Relaxed structures from a DFT study of POCl3 adsorbed on bare Cu(111)

They can include metastable forms and reference structures, such as a clean host or a free molecule. Learned potentials proposed many of the starting structures, and made any amorphous part.

A slab (3 Cl, 64 Cu, 1 O and 1 P atoms), relaxed in r2SCAN+rVV10 with the first 32 atoms held:
69
Lattice="10.07 0 0 -5.035 8.7209 0 0 0 27" pbc="T T F"
Cu 0 1.454 5
Cu 2.518 1.454 5
Cu 5.035 1.454 5
Cu 7.553 1.454 5
Cu -1.259 3.634 5
Cu 1.259 3.634 5
Cu 3.776 3.634 5
Cu 6.294 3.634 5
Cu -2.518 5.814 5
Cu 0 5.814 5
Cu 2.518 5.814 5
Cu 5.035 5.814 5
Cu -3.776 7.994 5
Cu -1.259 7.994 5
Cu 1.259 7.994 5
Cu 3.776 7.994 5
Cu 1.259 0.727 7.056
Cu 3.776 0.727 7.056
Cu 6.294 0.727 7.056
Cu 8.811 0.727 7.056
Cu 0 2.907 7.056
Cu 2.518 2.907 7.056
Cu 5.035 2.907 7.056
Cu 7.553 2.907 7.056
Cu -1.259 5.087 7.056
Cu 1.259 5.087 7.056
Cu 3.776 5.087 7.056
Cu 6.294 5.087 7.056
Cu -2.518 7.267 7.056
Cu 0 7.267 7.056
Cu 2.518 7.267 7.056
Cu 5.035 7.267 7.056
Cu 2.479 0.02 9.091
Cu 4.997 0.023 9.094
Cu 7.518 0.022 9.092
Cu 10.035 0.021 9.091
Cu 1.221 2.199 9.089
Cu 3.74 2.201 9.095
Cu 6.257 2.202 9.099
Cu 8.776 2.2 9.093
Cu -0.038 4.395 9.117
Cu 2.483 4.381 9.091
Cu 4.999 4.383 9.095
Cu 7.514 4.383 9.095
Cu -1.286 6.557 9.12
Cu 1.211 6.558 9.117
Cu 3.742 6.564 9.09
Cu 6.258 6.565 9.091
Cu -0.046 1.477 11.123
Cu 2.471 1.479 11.127
Cu 4.988 1.486 11.132
Cu 7.507 1.481 11.133
Cu -1.316 3.647 11.111
Cu 1.224 3.646 11.107
Cu 3.735 3.658 11.125
Cu 6.244 3.66 11.132
Cu -2.583 5.839 11.117
Cu 2.491 5.839 11.107
Cu 4.992 5.843 11.127
Cu -3.825 8.023 11.127
Cu -1.313 8.041 11.116
Cu 1.22 8.04 11.11
Cu 3.734 8.024 11.123
Cu -0.046 5.842 11.217
O -0.135 5.935 13.417
Cl 0.925 3.417 14.439
Cl 2.614 6.087 14.385
P 0.744 5.401 14.464
Cl 0.106 5.844 16.308

A slab (3 Cl, 64 Cu, 1 O and 1 P atoms), relaxed in r2SCAN+rVV10 with the first 32 atoms held:
69
Lattice="10.07 0 0 -5.035 8.7209 0 0 0 27" pbc="T T F"
Cu 0 1.454 5
Cu 2.518 1.454 5
Cu 5.035 1.454 5
Cu 7.553 1.454 5
Cu -1.259 3.634 5
Cu 1.259 3.634 5
Cu 3.776 3.634 5
Cu 6.294 3.634 5
Cu -2.518 5.814 5
Cu 0 5.814 5
Cu 2.518 5.814 5
Cu 5.035 5.814 5
Cu -3.776 7.994 5
Cu -1.259 7.994 5
Cu 1.259 7.994 5
Cu 3.776 7.994 5
Cu 1.259 0.727 7.056
Cu 3.776 0.727 7.056
Cu 6.294 0.727 7.056
Cu 8.811 0.727 7.056
Cu 0 2.907 7.056
Cu 2.518 2.907 7.056
Cu 5.035 2.907 7.056
Cu 7.553 2.907 7.056
Cu -1.259 5.087 7.056
Cu 1.259 5.087 7.056
Cu 3.776 5.087 7.056
Cu 6.294 5.087 7.056
Cu -2.518 7.267 7.056
Cu 0 7.267 7.056
Cu 2.518 7.267 7.056
Cu 5.035 7.267 7.056
Cu 2.479 0.024 9.089
Cu 5.009 0.016 9.118
Cu 7.506 0.017 9.12
Cu 10.033 0.023 9.091
Cu 1.221 2.201 9.092
Cu 3.738 2.202 9.091
Cu 6.258 2.203 9.095
Cu 8.777 2.201 9.093
Cu -0.036 4.379 9.091
Cu 2.48 4.38 9.091
Cu 4.998 4.382 9.097
Cu 7.515 4.381 9.098
Cu -1.297 6.562 9.093
Cu 1.222 6.574 9.117
Cu 3.741 6.562 9.093
Cu 6.256 6.562 9.095
Cu -0.043 1.481 11.128
Cu 2.468 1.483 11.122
Cu 4.981 1.5 11.112
Cu 7.513 1.498 11.116
Cu -1.305 3.659 11.129
Cu 1.214 3.657 11.124
Cu 3.729 3.66 11.132
Cu 6.247 3.665 11.133
Cu -2.569 5.839 11.128
Cu -0.057 5.827 11.107
Cu 2.484 5.825 11.111
Cu 4.993 5.839 11.13
Cu -3.824 8.022 11.127
Cu -1.325 8.019 11.108
Cu 3.75 8.018 11.116
Cu 1.214 8.021 11.217
O 1.328 8.088 13.413
Cl 0.184 5.603 14.431
Cl -1.394 8.341 14.434
P 0.447 7.579 14.47
Cl 1.137 7.973 16.307

A slab (3 Cl, 64 Cu, 1 O and 1 P atoms), relaxed in r2SCAN+rVV10 with the first 32 atoms held:
69
Lattice="10.07 0 0 -5.035 8.7209 0 0 0 27" pbc="T T F"
Cu 0 1.454 5
Cu 2.518 1.454 5
Cu 5.035 1.454 5
Cu 7.553 1.454 5
Cu -1.259 3.634 5
Cu 1.259 3.634 5
Cu 3.776 3.634 5
Cu 6.294 3.634 5
Cu -2.518 5.814 5
Cu 0 5.814 5
Cu 2.518 5.814 5
Cu 5.035 5.814 5
Cu -3.776 7.994 5
Cu -1.259 7.994 5
Cu 1.259 7.994 5
Cu 3.776 7.994 5
Cu 1.259 0.727 7.056
Cu 3.776 0.727 7.056
Cu 6.294 0.727 7.056
Cu 8.811 0.727 7.056
Cu 0 2.907 7.056
Cu 2.518 2.907 7.056
Cu 5.035 2.907 7.056
Cu 7.553 2.907 7.056
Cu -1.259 5.087 7.056
Cu 1.259 5.087 7.056
Cu 3.776 5.087 7.056
Cu 6.294 5.087 7.056
Cu -2.518 7.267 7.056
Cu 0 7.267 7.056
Cu 2.518 7.267 7.056
Cu 5.035 7.267 7.056
Cu 2.479 0.022 9.099
Cu 4.999 0.022 9.094
Cu 7.514 0.022 9.094
Cu 10.033 0.021 9.098
Cu 1.221 2.202 9.097
Cu 3.74 2.201 9.094
Cu 6.256 2.2 9.094
Cu 8.772 2.201 9.093
Cu -0.037 4.382 9.096
Cu 2.479 4.382 9.097
Cu 4.996 4.383 9.099
Cu 7.516 4.383 9.098
Cu -1.297 6.561 9.098
Cu 1.221 6.564 9.092
Cu 3.739 6.562 9.098
Cu 6.256 6.562 9.111
Cu -0.05 1.487 11.123
Cu 2.471 1.486 11.124
Cu 4.988 1.481 11.128
Cu 7.505 1.481 11.127
Cu -1.303 3.656 11.122
Cu 1.211 3.661 11.133
Cu 3.724 3.657 11.124
Cu 6.246 3.654 11.119
Cu -2.559 5.838 11.135
Cu -0.042 5.84 11.122
Cu 2.463 5.84 11.123
Cu 4.98 5.838 11.134
Cu -3.825 8.029 11.135
Cu -1.3 8.025 11.119
Cu 1.211 8.022 11.127
Cu 3.722 8.025 11.118
Cl -2.251 5.655 14.192
Cl 4.663 5.656 14.205
Cl -3.828 8.389 14.2
P 6.245 6.566 15.055
O 6.252 6.565 16.505

A slab (3 Cl, 64 Cu, 1 O and 1 P atoms), relaxed in r2SCAN+rVV10 with the first 32 atoms held:
69
Lattice="10.07 0 0 -5.035 8.7209 0 0 0 27" pbc="T T F"
Cu 0 1.454 5
Cu 2.518 1.454 5
Cu 5.035 1.454 5
Cu 7.553 1.454 5
Cu -1.259 3.634 5
Cu 1.259 3.634 5
Cu 3.776 3.634 5
Cu 6.294 3.634 5
Cu -2.518 5.814 5
Cu 0 5.814 5
Cu 2.518 5.814 5
Cu 5.035 5.814 5
Cu -3.776 7.994 5
Cu -1.259 7.994 5
Cu 1.259 7.994 5
Cu 3.776 7.994 5
Cu 1.259 0.727 7.056
Cu 3.776 0.727 7.056
Cu 6.294 0.727 7.056
Cu 8.811 0.727 7.056
Cu 0 2.907 7.056
Cu 2.518 2.907 7.056
Cu 5.035 2.907 7.056
Cu 7.553 2.907 7.056
Cu -1.259 5.087 7.056
Cu 1.259 5.087 7.056
Cu 3.776 5.087 7.056
Cu 6.294 5.087 7.056
Cu -2.518 7.267 7.056
Cu 0 7.267 7.056
Cu 2.518 7.267 7.056
Cu 5.035 7.267 7.056
Cu 2.48 0.022 9.096
Cu 4.997 0.02 9.092
Cu 7.516 0.033 9.119
Cu 10.034 0.021 9.095
Cu 1.222 2.203 9.091
Cu 3.737 2.204 9.089
Cu 6.268 2.195 9.118
Cu 8.765 2.196 9.119
Cu -0.034 4.382 9.093
Cu 2.48 4.382 9.094
Cu 4.995 4.382 9.089
Cu 7.516 4.383 9.093
Cu -1.295 6.561 9.096
Cu 1.223 6.559 9.093
Cu 3.738 6.561 9.091
Cu 6.256 6.562 9.096
Cu -0.027 1.478 11.116
Cu 2.469 1.481 11.127
Cu 4.969 1.478 11.107
Cu -1.297 3.677 11.112
Cu 1.215 3.661 11.128
Cu 3.727 3.662 11.123
Cu 6.239 3.678 11.108
Cu -2.564 5.846 11.128
Cu -0.046 5.841 11.132
Cu 2.472 5.838 11.128
Cu 4.987 5.842 11.127
Cu -3.818 8.018 11.132
Cu -1.31 8.018 11.127
Cu 1.202 8.006 11.111
Cu 3.741 8.005 11.117
Cu 7.507 1.48 11.218
O 7.616 1.422 13.42
Cl 4.896 1.121 14.434
Cl 6.419 3.888 14.422
P 6.722 1.918 14.473
Cl 7.413 1.547 16.313

A slab (3 Cl, 64 Cu, 1 O and 1 P atoms), relaxed in r2SCAN+rVV10 with the first 32 atoms held:
69
Lattice="10.07 0 0 -5.035 8.7209 0 0 0 27" pbc="T T F"
Cu 0 1.454 5
Cu 2.518 1.454 5
Cu 5.035 1.454 5
Cu 7.553 1.454 5
Cu -1.259 3.634 5
Cu 1.259 3.634 5
Cu 3.776 3.634 5
Cu 6.294 3.634 5
Cu -2.518 5.814 5
Cu 0 5.814 5
Cu 2.518 5.814 5
Cu 5.035 5.814 5
Cu -3.776 7.994 5
Cu -1.259 7.994 5
Cu 1.259 7.994 5
Cu 3.776 7.994 5
Cu 1.259 0.727 7.056
Cu 3.776 0.727 7.056
Cu 6.294 0.727 7.056
Cu 8.811 0.727 7.056
Cu 0 2.907 7.056
Cu 2.518 2.907 7.056
Cu 5.035 2.907 7.056
Cu 7.553 2.907 7.056
Cu -1.259 5.087 7.056
Cu 1.259 5.087 7.056
Cu 3.776 5.087 7.056
Cu 6.294 5.087 7.056
Cu -2.518 7.267 7.056
Cu 0 7.267 7.056
Cu 2.518 7.267 7.056
Cu 5.035 7.267 7.056
Cu 2.484 0.027 9.098
Cu 5.008 0.018 9.087
Cu 7.523 0.04 9.119
Cu 10.038 0.029 9.102
Cu 3.74 2.198 9.095
Cu 6.281 2.207 9.095
Cu 8.794 2.194 9.136
Cu -0.038 4.36 9.135
Cu 2.461 4.375 9.108
Cu 5.016 4.371 9.1
Cu 7.527 4.367 9.096
Cu -1.289 6.553 9.081
Cu 1.23 6.554 9.082
Cu 3.741 6.559 9.076
Cu 6.26 6.554 9.079
Cu 1.23 2.201 9.155
Cu 5.006 1.457 11.073
Cu 3.732 3.678 11.091
Cu 6.192 3.698 11.145
Cu -2.557 5.865 11.085
Cu -0.039 5.872 11.105
Cu 2.482 5.864 11.111
Cu 4.976 5.855 11.111
Cu -3.814 7.974 11.096
Cu -1.277 7.994 11.105
Cu 1.216 8.004 11.118
Cu 3.728 7.991 11.12
Cu -0.03 1.4 11.188
Cu 2.548 1.448 11.153
Cu 7.5 1.429 11.179
Cu -1.306 3.694 11.153
Cu 1.236 3.717 11.213
Cl 7.383 2.976 12.987
P 0.596 2.024 13.25
O 0.898 3.51 13.232
Cl 2.57 1.107 13.586
Cl -0.232 1.562 15.068

A slab (3 Cl, 64 Cu, 1 O and 1 P atoms), relaxed in r2SCAN+rVV10 with the first 32 atoms held:
69
Lattice="10.07 0 0 -5.035 8.7209 0 0 0 27" pbc="T T F"
Cu 0 1.454 5
Cu 2.518 1.454 5
Cu 5.035 1.454 5
Cu 7.553 1.454 5
Cu -1.259 3.634 5
Cu 1.259 3.634 5
Cu 3.776 3.634 5
Cu 6.294 3.634 5
Cu -2.518 5.814 5
Cu 0 5.814 5
Cu 2.518 5.814 5
Cu 5.035 5.814 5
Cu -3.776 7.994 5
Cu -1.259 7.994 5
Cu 1.259 7.994 5
Cu 3.776 7.994 5
Cu 1.259 0.727 7.056
Cu 3.776 0.727 7.056
Cu 6.294 0.727 7.056
Cu 8.811 0.727 7.056
Cu 0 2.907 7.056
Cu 2.518 2.907 7.056
Cu 5.035 2.907 7.056
Cu 7.553 2.907 7.056
Cu -1.259 5.087 7.056
Cu 1.259 5.087 7.056
Cu 3.776 5.087 7.056
Cu 6.294 5.087 7.056
Cu -2.518 7.267 7.056
Cu 0 7.267 7.056
Cu 2.518 7.267 7.056
Cu 5.035 7.267 7.056
Cu 2.496 0.008 9.121
Cu 5.005 0.013 9.097
Cu 7.517 0.004 9.133
Cu 10.037 0.012 9.109
Cu 1.225 2.19 9.085
Cu 3.744 2.195 9.079
Cu 6.261 2.194 9.081
Cu 8.784 2.19 9.079
Cu -0.03 4.401 9.117
Cu 2.487 4.378 9.085
Cu 5.002 4.39 9.102
Cu 7.523 4.375 9.084
Cu -1.281 6.567 9.109
Cu 1.225 6.565 9.105
Cu 3.76 6.575 9.136
Cu 6.257 6.565 9.112
Cu -0.036 1.515 11.103
Cu 2.478 1.506 11.114
Cu 4.991 1.511 11.094
Cu 7.502 1.511 11.101
Cu -1.303 3.639 11.112
Cu 1.226 3.644 11.12
Cu 3.725 3.64 11.112
Cu 6.259 3.636 11.108
Cu -2.551 5.795 11.077
Cu 2.482 5.798 11.088
Cu -3.775 8.035 11.145
Cu -0.04 5.78 11.181
Cu 4.997 5.783 11.179
Cu -1.309 8.044 11.162
Cu 1.226 8.043 11.157
Cu 3.69 8.033 11.188
Cl -0.022 7.276 12.999
P 5.486 7.912 13.188
O 4.035 8.357 13.203
Cl 5.386 5.791 13.685
Cl -3.678 8.628 14.88

A slab (3 Cl, 64 Cu, 1 O and 1 P atoms), relaxed in r2SCAN+rVV10 with the first 32 atoms held:
69
Lattice="10.07 0 0 -5.035 8.7209 0 0 0 27" pbc="T T F"
Cu 0 1.454 5
Cu 2.518 1.454 5
Cu 5.035 1.454 5
Cu 7.553 1.454 5
Cu -1.259 3.634 5
Cu 1.259 3.634 5
Cu 3.776 3.634 5
Cu 6.294 3.634 5
Cu -2.518 5.814 5
Cu 0 5.814 5
Cu 2.518 5.814 5
Cu 5.035 5.814 5
Cu -3.776 7.994 5
Cu -1.259 7.994 5
Cu 1.259 7.994 5
Cu 3.776 7.994 5
Cu 1.259 0.727 7.056
Cu 3.776 0.727 7.056
Cu 6.294 0.727 7.056
Cu 8.811 0.727 7.056
Cu 0 2.907 7.056
Cu 2.518 2.907 7.056
Cu 5.035 2.907 7.056
Cu 7.553 2.907 7.056
Cu -1.259 5.087 7.056
Cu 1.259 5.087 7.056
Cu 3.776 5.087 7.056
Cu 6.294 5.087 7.056
Cu -2.518 7.267 7.056
Cu 0 7.267 7.056
Cu 2.518 7.267 7.056
Cu 5.035 7.267 7.056
Cu 2.498 0.008 9.1
Cu 5.005 0.018 9.118
Cu 7.513 0.011 9.103
Cu 10.04 0.014 9.076
Cu 1.223 2.207 9.093
Cu 3.76 2.191 9.104
Cu 6.254 2.193 9.107
Cu 8.785 2.206 9.093
Cu -2.526 4.374 9.111
Cu -0.031 4.387 9.108
Cu 2.466 4.374 9.112
Cu 5.007 4.38 9.087
Cu -1.283 6.571 9.114
Cu 1.223 6.573 9.116
Cu 3.744 6.55 9.095
Cu 6.266 6.55 9.092
Cu -0.043 1.422 11.095
Cu 2.463 1.48 11.088
Cu 7.534 1.486 11.093
Cu 3.747 3.672 11.113
Cu 6.254 3.677 11.115
Cu -2.576 5.838 11.125
Cu 2.501 5.844 11.129
Cu 4.998 5.836 11.127
Cu -0.039 5.895 11.12
Cu -3.828 8.007 11.114
Cu 3.751 8.007 11.116
Cu 5.004 1.535 11.176
Cu -1.319 3.623 11.158
Cu 1.248 3.62 11.156
Cu -1.343 8.037 11.173
Cu 1.263 8.048 11.167
O 0.035 3.562 12.941
Cl 4.975 0.079 13.011
P 0.012 5.089 13.162
Cl 1.645 5.528 14.356
Cl -1.538 5.458 14.47

A slab (3 Cl, 64 Cu, 1 O and 1 P atoms), relaxed in rev-vdW-DF2 with the first 32 atoms held:
69
Lattice="10.204 0 0 -5.102 8.8369 0 0 0 27.3591" pbc="T T F"
Cu 0 1.473 5.066
Cu 2.551 1.473 5.066
Cu 5.102 1.473 5.066
Cu 7.653 1.473 5.066
Cu -1.276 3.682 5.066
Cu 1.276 3.682 5.066
Cu 3.826 3.682 5.066
Cu 6.378 3.682 5.066
Cu -2.551 5.891 5.066
Cu 0 5.891 5.066
Cu 2.551 5.891 5.066
Cu 5.102 5.891 5.066
Cu -3.826 8.1 5.066
Cu -1.276 8.1 5.066
Cu 1.276 8.1 5.066
Cu 3.826 8.1 5.066
Cu 1.276 0.737 7.15
Cu 3.826 0.737 7.15
Cu 6.378 0.737 7.15
Cu 8.928 0.737 7.15
Cu 0 2.946 7.15
Cu 2.551 2.946 7.15
Cu 5.102 2.946 7.15
Cu 7.653 2.946 7.15
Cu -1.276 5.155 7.15
Cu 1.276 5.155 7.15
Cu 3.826 5.155 7.15
Cu 6.378 5.155 7.15
Cu -2.551 7.364 7.15
Cu 0 7.364 7.15
Cu 2.552 7.364 7.15
Cu 5.102 7.364 7.15
Cu 2.516 0.018 9.211
Cu 5.068 0.021 9.213
Cu 7.622 0.02 9.211
Cu 10.171 0.019 9.212
Cu 1.241 2.226 9.208
Cu 3.793 2.228 9.215
Cu 6.344 2.229 9.218
Cu 8.896 2.227 9.212
Cu -0.035 4.45 9.233
Cu 2.52 4.437 9.209
Cu 5.069 4.439 9.215
Cu 7.618 4.438 9.214
Cu -1.301 6.643 9.236
Cu 1.231 6.643 9.233
Cu 3.796 6.649 9.208
Cu 6.344 6.649 9.211
Cu -0.04 1.494 11.274
Cu 2.51 1.496 11.277
Cu 5.06 1.5 11.28
Cu 7.614 1.496 11.28
Cu -1.326 3.693 11.26
Cu 1.246 3.692 11.254
Cu 3.789 3.704 11.276
Cu 6.333 3.705 11.28
Cu -2.609 5.912 11.265
Cu 2.528 5.912 11.253
Cu 5.062 5.916 11.277
Cu -3.87 8.126 11.277
Cu -1.323 8.142 11.264
Cu 1.242 8.14 11.259
Cu 3.789 8.125 11.273
Cu -0.04 5.915 11.355
O -0.164 6.001 13.624
Cl 0.973 3.5 14.692
P 0.704 5.497 14.71
Cl 2.571 6.257 14.695
Cl -0.011 5.909 16.559

A slab (3 Cl, 64 Cu, 1 O and 1 P atoms), relaxed in vdW-DF2 with the first 32 atoms held:
69
Lattice="10.6168 0 0 -5.3084 9.1944 0 0 0 28.4661" pbc="T T F"
Cu 0 1.533 5.271
Cu 2.655 1.533 5.271
Cu 5.308 1.533 5.271
Cu 7.963 1.533 5.271
Cu -1.327 3.831 5.271
Cu 1.327 3.831 5.271
Cu 3.981 3.831 5.271
Cu 6.636 3.831 5.271
Cu -2.655 6.13 5.271
Cu 0 6.13 5.271
Cu 2.655 6.13 5.271
Cu 5.308 6.13 5.271
Cu -3.981 8.428 5.271
Cu -1.327 8.428 5.271
Cu 1.327 8.428 5.271
Cu 3.981 8.428 5.271
Cu 1.327 0.766 7.439
Cu 3.981 0.766 7.439
Cu 6.636 0.766 7.439
Cu 9.289 0.766 7.439
Cu 0 3.065 7.439
Cu 2.655 3.065 7.439
Cu 5.308 3.065 7.439
Cu 7.963 3.065 7.439
Cu -1.327 5.363 7.439
Cu 1.327 5.363 7.439
Cu 3.981 5.363 7.439
Cu 6.636 5.363 7.439
Cu -2.655 7.662 7.439
Cu 0 7.662 7.439
Cu 2.655 7.662 7.439
Cu 5.308 7.662 7.439
Cu 2.629 0.013 9.584
Cu 5.284 0.015 9.585
Cu 7.942 0.014 9.583
Cu 10.595 0.014 9.585
Cu 1.303 2.309 9.58
Cu 3.958 2.312 9.587
Cu 6.612 2.313 9.589
Cu 9.268 2.311 9.584
Cu -0.025 4.621 9.602
Cu 2.633 4.609 9.579
Cu 5.286 4.612 9.587
Cu 7.938 4.611 9.586
Cu -1.345 6.907 9.605
Cu 1.294 6.906 9.601
Cu 3.962 6.912 9.579
Cu 6.612 6.912 9.584
Cu -0.023 1.545 11.741
Cu 2.63 1.546 11.744
Cu 7.94 1.547 11.744
Cu 5.284 1.55 11.745
Cu -1.359 3.835 11.726
Cu 1.314 3.833 11.716
Cu 3.96 3.844 11.742
Cu 6.609 3.845 11.745
Cu -2.693 6.142 11.732
Cu 2.648 6.142 11.713
Cu 5.286 6.145 11.744
Cu -4.007 8.444 11.744
Cu 3.96 8.444 11.74
Cu -1.357 8.458 11.732
Cu 1.31 8.457 11.723
Cu -0.024 6.145 11.796
O -0.122 6.242 14.324
Cl 1.042 3.72 15.424
P 0.742 5.758 15.427
Cl 2.644 6.547 15.413
Cl 0.018 6.176 17.316

The free adsorbate (3 Cl, 1 O and 1 P atoms), relaxed in rev-vdW-DF2:
5
pbc="F F F"
P 0.156 -0.118 -0.095
O 1.208 -0.912 -0.73
Cl 0.596 1.84 0.144
Cl -0.355 -0.719 1.766
Cl -1.605 -0.091 -1.085

The free adsorbate (3 Cl, 1 O and 1 P atoms), relaxed in vdW-DF2:
5
pbc="F F F"
P 0.16 -0.121 -0.098
O 1.217 -0.919 -0.736
Cl 0.609 1.868 0.145
Cl -0.358 -0.733 1.793
Cl -1.628 -0.094 -1.104

A slab (3 Cl, 64 Cu, 1 O and 1 P atoms), relaxed in rev-vdW-DF2 with the first 32 atoms held:
69
Lattice="10.204 0 0 -5.102 8.8369 0 0 0 27.3591" pbc="T T F"
Cu 0 1.473 5.066
Cu 2.551 1.473 5.066
Cu 5.102 1.473 5.066
Cu 7.653 1.473 5.066
Cu -1.276 3.682 5.066
Cu 1.276 3.682 5.066
Cu 3.826 3.682 5.066
Cu 6.378 3.682 5.066
Cu -2.551 5.891 5.066
Cu 0 5.891 5.066
Cu 2.551 5.891 5.066
Cu 5.102 5.891 5.066
Cu -3.826 8.1 5.066
Cu -1.276 8.1 5.066
Cu 1.276 8.1 5.066
Cu 3.826 8.1 5.066
Cu 1.276 0.737 7.15
Cu 3.826 0.737 7.15
Cu 6.378 0.737 7.15
Cu 8.928 0.737 7.15
Cu 0 2.946 7.15
Cu 2.551 2.946 7.15
Cu 5.102 2.946 7.15
Cu 7.653 2.946 7.15
Cu -1.276 5.155 7.15
Cu 1.276 5.155 7.15
Cu 3.826 5.155 7.15
Cu 6.378 5.155 7.15
Cu -2.551 7.364 7.15
Cu 0 7.364 7.15
Cu 2.552 7.364 7.15
Cu 5.102 7.364 7.15
Cu 2.531 0.005 9.241
Cu 5.075 0.01 9.216
Cu 10.173 0.01 9.229
Cu 1.246 2.218 9.2
Cu 3.798 2.222 9.196
Cu 6.348 2.221 9.197
Cu 8.904 2.218 9.195
Cu 2.524 4.434 9.202
Cu 5.072 4.446 9.219
Cu 7.626 4.432 9.201
Cu -0.027 4.458 9.236
Cu 1.244 6.65 9.225
Cu -1.294 6.652 9.227
Cu 6.341 6.652 9.234
Cu 7.62 0 9.252
Cu 3.814 6.661 9.256
Cu -0.031 1.536 11.242
Cu 5.064 1.528 11.239
Cu 7.608 1.528 11.246
Cu -2.581 5.87 11.221
Cu 2.521 5.871 11.232
Cu 2.516 1.524 11.259
Cu -1.315 3.686 11.26
Cu 1.248 3.69 11.268
Cu 3.78 3.684 11.259
Cu 6.349 3.68 11.253
Cu -0.036 5.851 11.326
Cu 5.069 5.852 11.323
Cu -3.823 8.141 11.297
Cu -1.326 8.149 11.306
Cu 1.248 8.148 11.302
Cu 3.745 8.136 11.334
Cl -0.025 7.371 13.153
P 5.555 8.012 13.375
O 4.087 8.44 13.373
Cl 5.469 5.841 13.828
Cl -3.779 8.705 15.122

A slab (3 Cl, 64 Cu, 1 O and 1 P atoms), relaxed in vdW-DF2 with the first 32 atoms held:
69
Lattice="10.6168 0 0 -5.3084 9.1944 0 0 0 28.4661" pbc="T T F"
Cu 0 1.533 5.271
Cu 2.655 1.533 5.271
Cu 5.308 1.533 5.271
Cu 7.963 1.533 5.271
Cu -1.327 3.831 5.271
Cu 1.327 3.831 5.271
Cu 3.981 3.831 5.271
Cu 6.636 3.831 5.271
Cu -2.655 6.13 5.271
Cu 0 6.13 5.271
Cu 2.655 6.13 5.271
Cu 5.308 6.13 5.271
Cu -3.981 8.428 5.271
Cu -1.327 8.428 5.271
Cu 1.327 8.428 5.271
Cu 3.981 8.428 5.271
Cu 1.327 0.766 7.439
Cu 3.981 0.766 7.439
Cu 6.636 0.766 7.439
Cu 9.289 0.766 7.439
Cu 0 3.065 7.439
Cu 2.655 3.065 7.439
Cu 5.308 3.065 7.439
Cu 7.963 3.065 7.439
Cu -1.327 5.363 7.439
Cu 1.327 5.363 7.439
Cu 3.981 5.363 7.439
Cu 6.636 5.363 7.439
Cu -2.655 7.662 7.439
Cu 0 7.662 7.439
Cu 2.655 7.662 7.439
Cu 5.308 7.662 7.439
Cu 5.295 0.005 9.592
Cu 1.31 2.3 9.558
Cu 3.964 2.305 9.563
Cu 6.622 2.304 9.566
Cu 9.275 2.301 9.557
Cu -0.019 4.639 9.613
Cu 2.637 4.603 9.565
Cu 5.291 4.603 9.562
Cu 7.946 4.603 9.567
Cu -3.998 6.929 9.592
Cu -1.332 6.918 9.613
Cu 1.299 6.917 9.613
Cu 3.969 6.937 9.605
Cu -2.669 9.187 9.629
Cu 2.637 9.182 9.65
Cu 5.291 9.191 9.624
Cu -0.015 1.608 11.671
Cu 2.642 1.593 11.707
Cu 5.291 1.607 11.691
Cu 7.937 1.593 11.71
Cu -1.362 3.822 11.724
Cu 1.325 3.83 11.725
Cu 3.963 3.838 11.735
Cu 6.614 3.837 11.735
Cu -2.69 6.081 11.676
Cu 2.658 6.084 11.675
Cu 5.291 6.074 11.674
Cu -0.026 6.038 11.797
Cu -3.939 8.437 11.8
Cu 3.903 8.432 11.831
Cu -1.368 8.5 11.76
Cu 1.333 8.501 11.773
Cl -0.019 7.652 13.659
O 4.356 8.435 13.888
P -4.722 8.411 13.996
Cl 6.433 6.734 15.212
Cl 1.168 0.837 15.261
